Relaxed crystal structures

CuIn2GeO6 (C2/m), relaxed in r2SCAN:
{"group": "C2/m", "cell": {"a": 5.35, "b": 9.36, "c": 5.22, "beta": 97.45}, "sites": [["Cu", "2a", 0, 0, 0], ["In", "4h", 0, 0.331, 0.5], ["Ge", "2c", 0, 0, 0.5], ["O", "4i", 0.2656, 0, 0.2857], ["O", "8j", 0.1735, 0.1451, 0.7048]]}

CuIn2GeO6 (Pnma), relaxed in r2SCAN:
{"group": "Pbnm", "cell": {"a": 6.775, "b": 5.786, "c": 11.715}, "sites": [["In", "8d", 0.6234, 0.7469, -0.0082], ["Ge", "4c", 0.6295, 0.0855, 0.25], ["Cu", "4c", 0.1309, 0.0843, 0.25], ["O", "4c", 0.6532, 0.7699, 0.25], ["O", "4c", 0.1004, 0.7301, 0.25], ["O", "8d", 0.6312, 0.0762, 0.0875], ["O", "8d", 0.1224, 0.0917, 0.0867]]}

CuIn2GeO6 (Pnma), relaxed in r2SCAN:
{"group": "Pbnm", "cell": {"a": 4.942, "b": 11.792, "c": 8.903}, "sites": [["In", "8d", 0.904, 0.614, 0.4407], ["Cu", "4c", 0.9047, 0.8856, 0.25], ["Ge", "4c", 0.3418, 0.7216, 0.25], ["O", "4c", 0.6891, 0.7014, 0.25], ["O", "4c", 0.176, 0.591, 0.25], ["O", "8d", 0.1759, 0.794, 0.1007], ["O", "8d", 0.7175, 0.9458, 0.0832]]}

CuIn2GeO6 (Pna21), relaxed in r2SCAN:
{"group": "Pna2_1", "cell": {"a": 5.389, "b": 9.356, "c": 9.748}, "sites": [["Cu", "4a", 0.2028, 0.1568, 0.575], ["In", "4a", 0.6888, 0.0379, 0.77], ["Ge", "4a", 0.1227, 0.1618, -0.0042], ["In", "4a", 0.7825, 0.156, 0.3119], ["O", "4a", 0.9205, 0.3434, 0.4054], ["O", "4a", 0.5029, 0.5091, 0.4212], ["O", "4a", 0.6394, 1.0105, 0.1783], ["O", "4a", 0.1235, 0.1582, 0.1743], ["O", "4a", 0.8818, 0.1831, 0.6541], ["O", "4a", 0.4322, 0.1935, 0.9363]]}

CuIn2GeO6 (Ibca), relaxed in r2SCAN:
{"group": "Ibca", "cell": {"a": 9.882, "b": 9.645, "c": 9.659}, "sites": [["Ge", "8b", 0.25, 0.25, 0.25], ["Cu", "8c", 0.4773, 0, 0.25], ["In", "8d", 0.25, 0.466, 0], ["In", "8e", 0, 0.25, 0.4572], ["O", "16f", 0.3644, 0.1901, 0.3878], ["O", "16f", 0.3801, 0.3848, 0.1705], ["O", "16f", 0.1561, 0.3886, 0.3658]]}

CuIn2GeO6 (Pmmn), relaxed in r2SCAN:
{"group": "Pmmn", "origin": 2, "cell": {"a": 3.325, "b": 11.689, "c": 5.899}, "sites": [["In", "4e", 0.25, 0.0091, 0.2458], ["Ge", "2a", 0.25, 0.25, 0.5742], ["Cu", "2b", 0.75, 0.25, 0.0747], ["O", "2a", 0.25, 0.25, 0.2777], ["O", "2b", 0.75, 0.25, 0.7154], ["O", "4e", 0.25, 0.0869, 0.5911], ["O", "4e", 0.75, 0.0875, 0.0736]]}

CuIn2GeO6 (Amm2), relaxed in r2SCAN:
{"group": "Amm2", "cell": {"a": 11.707, "b": 10.12, "c": 5.834}, "sites": [["In", "4c", 0.2449, 0, 0], ["In", "8f", 0.2452, 0.3341, 0.0083], ["Ge", "2a", 0, 0, 0.3357], ["Cu", "4d", 0, 0.3307, 0.342], ["O", "2a", 0, 0, 0.0325], ["O", "4d", 0, 0.15, 0.4906], ["Cu", "2b", 0.5, 0, 0.6722], ["Ge", "4e", 0.5, 0.3335, 0.6724], ["O", "2b", 0.5, 0, 0.0445], ["O", "4e", 0.5, 0.1862, 0.4864], ["O", "4c", 0.1688, 0, 0.3344], ["O", "8f", 0.1663, 0.331, 0.3412], ["O", "4c", 0.3389, 0, 0.6717], ["O", "8f", 0.3419, 0.3336, 0.6724]]}

CuIn2GeO6 (P21/c), relaxed in r2SCAN:
{"group": "P2_1/n", "cell": {"a": 4.987, "b": 5.227, "c": 8.383, "beta": 90.81}, "sites": [["In", "4e", 0.9654, 0.0587, 0.2557], ["Cu", "2b", 0.5, 0, 0], ["Ge", "2c", 0, 0.5, 0], ["O", "4e", 0.1455, 0.4271, 0.2016], ["O", "4e", 0.7098, 0.2914, 0.0666], ["O", "4e", 0.7001, 0.2853, 0.4093]]}

CuIn2GeO6 (Pnma), relaxed in r2SCAN+rVV10:
{"group": "Pbnm", "cell": {"a": 6.754, "b": 5.769, "c": 11.683}, "sites": [["In", "8d", 0.6234, 0.7468, -0.009], ["Ge", "4c", 0.6292, 0.0844, 0.25], ["Cu", "4c", 0.1288, 0.087, 0.25], ["O", "4c", 0.6523, 0.7681, 0.25], ["O", "4c", 0.1009, 0.73, 0.25], ["O", "8d", 0.6316, 0.0755, 0.0874], ["O", "8d", 0.1216, 0.0926, 0.0868]]}

CuIn2GeO6 (P21/c), relaxed in r2SCAN+rVV10:
{"group": "P2_1/n", "cell": {"a": 4.985, "b": 5.222, "c": 8.282, "beta": 90.83}, "sites": [["In", "4e", 0.9666, 0.0591, 0.2561], ["Cu", "2b", 0.5, 0, 0], ["Ge", "2c", 0, 0.5, 0], ["O", "4e", 0.1425, 0.4291, 0.2051], ["O", "4e", 0.7079, 0.2934, 0.0656], ["O", "4e", 0.6982, 0.2866, 0.4111]]}

CuIn2GeO6 (Pbcm), relaxed in r2SCAN:
{"group": "Pbcm", "cell": {"a": 6.781, "b": 5.807, "c": 11.72}, "sites": [["In", "4c", 0.8695, 0.75, 0], ["In", "4c", 0.3766, 0.75, 0], ["Ge", "4d", 0.88, 0.094, 0.25], ["Cu", "4d", 0.39, 0.0689, 0.25], ["O", "4d", 0.9039, 0.7798, 0.25], ["O", "4d", 0.3523, 0.7306, 0.25], ["O", "8e", 0.8818, 0.0853, 0.0877], ["O", "8e", 0.3743, 0.0815, 0.0863]]}

CuIn2GeO6 (Pbca), relaxed in r2SCAN:
{"group": "Pbca", "cell": {"a": 5.818, "b": 11.609, "c": 13.605}, "sites": [["Cu", "8c", 0.0691, 0.2484, 0.0551], ["In", "8c", 0.2481, 0.0166, 0.4385], ["In", "8c", 0.2474, 0.5086, 0.6846], ["Ge", "8c", 0.0941, 0.248, 0.3095], ["O", "8c", 0.0652, 0.0872, 0.5665], ["O", "8c", 0.0745, 0.0861, 0.3005], ["O", "8c", 0.0952, 0.0898, 0.817], ["O", "8c", 0.0968, 0.0844, 0.0601], ["O", "8c", 0.2201, 0.7431, 0.7018], ["O", "8c", 0.23, 0.2276, 0.4257]]}

CuIn2GeO6 (P21/c), relaxed in r2SCAN:
{"group": "P2_1/c", "cell": {"a": 5.793, "b": 11.671, "c": 13.564, "beta": 89.94}, "sites": [["In", "4e", 0.746, -0.005, 0.3115], ["In", "4e", 0.2472, -0.0193, 0.4389], ["In", "4e", 0.2527, 0.0118, 0.1882], ["In", "4e", 0.7534, -0.0037, 0.0621], ["Ge", "4e", 0.0854, 0.248, 0.3146], ["Ge", "4e", 0.5852, 0.2484, 0.4351], ["Cu", "4e", 0.0845, 0.251, 0.066], ["Cu", "4e", 0.5855, 0.2494, 0.185], ["O", "4e", 0.7698, 0.2461, 0.3265], ["O", "4e", 0.2698, 0.2581, 0.4231], ["O", "4e", 0.73, 0.2662, 0.0498], ["O", "4e", 0.2309, 0.2426, 0.1998], ["O", "4e", 0.082, 0.0873, 0.0621], ["O", "4e", 0.1013, 0.4143, 0.0607], ["O", "4e", 0.5957, 0.0856, 0.1845], ["O", "4e", 0.5882, 0.4125, 0.1934], ["O", "4e", 0.0792, 0.0859, 0.319], ["O", "4e", 0.0721, 0.4109, 0.312], ["O", "4e", 0.5631, 0.0861, 0.4305], ["O", "4e", 0.5878, 0.4109, 0.4384]]}

CuIn2GeO6 (P21/m), relaxed in r2SCAN:
{"group": "P2_1/m", "cell": {"a": 5.83, "b": 11.719, "c": 10.112, "beta": 90.06}, "sites": [["In", "4f", 0.7459, -0.0025, 0.0822], ["In", "4f", 0.2444, -0.0047, 0.2517], ["In", "4f", 0.7534, -0.0077, 0.4166], ["Ge", "2e", 0.0894, 0.25, 0.0881], ["Ge", "2e", 0.5848, 0.25, 0.2516], ["Cu", "2e", 0.0771, 0.25, 0.423], ["Ge", "2e", 0.5792, 0.25, 0.5803], ["Cu", "2e", 0.0887, 0.25, 0.7544], ["Cu", "2e", 0.5688, 0.25, 0.8993], ["O", "2e", 0.7789, 0.25, 0.1123], ["O", "2e", 0.2729, 0.25, 0.233], ["O", "2e", 0.7155, 0.25, 0.4157], ["O", "2e", 0.2763, 0.25, 0.5808], ["O", "2e", 0.7403, 0.25, 0.7297], ["O", "2e", 0.2349, 0.25, 0.9355], ["O", "4f", 0.0784, 0.0875, 0.086], ["O", "4f", 0.5785, 0.0891, 0.252], ["O", "4f", 0.0778, 0.0868, 0.4146], ["O", "4f", 0.5875, 0.0864, 0.5789], ["O", "4f", 0.09, 0.0861, 0.7531], ["O", "4f", 0.5871, 0.0863, 0.9147]]}

CuIn2GeO6 (P21), relaxed in r2SCAN:
{"group": "P2_1", "cell": {"a": 5.839, "b": 11.642, "c": 10.131, "beta": 89.96}, "sites": [["In", "2a", 0.7457, 0.004, 0.084], ["In", "2a", 0.245, -0.0201, 0.2538], ["In", "2a", 0.7556, 0.0008, 0.4182], ["In", "2a", 0.2492, 0.0163, 0.5849], ["In", "2a", 0.757, -0.0102, 0.7504], ["In", "2a", 0.2546, 0.0109, 0.9196], ["Ge", "2a", 0.0884, 0.2482, 0.0877], ["Ge", "2a", 0.5845, 0.2504, 0.2514], ["Cu", "2a", 0.077, 0.2494, 0.423], ["Ge", "2a", 0.5789, 0.2516, 0.5796], ["Cu", "2a", 0.0897, 0.2496, 0.7548], ["Cu", "2a", 0.5722, 0.2506, 0.9019], ["O", "2a", 0.7772, 0.2431, 0.1114], ["O", "2a", 0.2725, 0.2622, 0.232], ["O", "2a", 0.7157, 0.2443, 0.4152], ["O", "2a", 0.2763, 0.2379, 0.5804], ["O", "2a", 0.7385, 0.2717, 0.7291], ["O", "2a", 0.2359, 0.2373, 0.9355], ["O", "2a", 0.0838, 0.0856, 0.0949], ["O", "2a", 0.0711, 0.4104, 0.0774], ["O", "2a", 0.5654, 0.0893, 0.2525], ["O", "2a", 0.5906, 0.4117, 0.2518], ["O", "2a", 0.0842, 0.0855, 0.4098], ["O", "2a", 0.072, 0.4127, 0.4191], ["O", "2a", 0.6023, 0.089, 0.5891], ["O", "2a", 0.5732, 0.4153, 0.5676], ["O", "2a", 0.077, 0.0854, 0.7542], ["O", "2a", 0.1051, 0.4133, 0.752], ["O", "2a", 0.5964, 0.0864, 0.9101], ["O", "2a", 0.5804, 0.4143, 0.9209]]}

CuIn2GeO6 (C2/c), relaxed in r2SCAN:
{"group": "C2/c", "cell": {"a": 11.48, "b": 7.59, "c": 6.153, "beta": 112.65}, "sites": [["Cu", "4e", 0, 0.1495, 0.25], ["In", "8f", 0.2466, 0.4082, 0.3116], ["Ge", "4e", 0, 0.6901, 0.25], ["O", "8f", 0.0603, 0.1752, 0.5889], ["O", "8f", 0.1261, 0.438, 0.9372], ["O", "8f", 0.1784, 0.1417, 0.299]]}

CuIn2GeO6 (C2/c), relaxed in r2SCAN+rVV10:
{"group": "C2/c", "cell": {"a": 11.461, "b": 7.553, "c": 6.131, "beta": 112.56}, "sites": [["Cu", "4e", 0, 0.1493, 0.25], ["In", "8f", 0.2466, 0.4084, 0.3118], ["Ge", "4e", 0, 0.6895, 0.25], ["O", "8f", 0.0604, 0.1748, 0.589], ["O", "8f", 0.1256, 0.4395, 0.938], ["O", "8f", 0.1782, 0.1419, 0.2979]]}
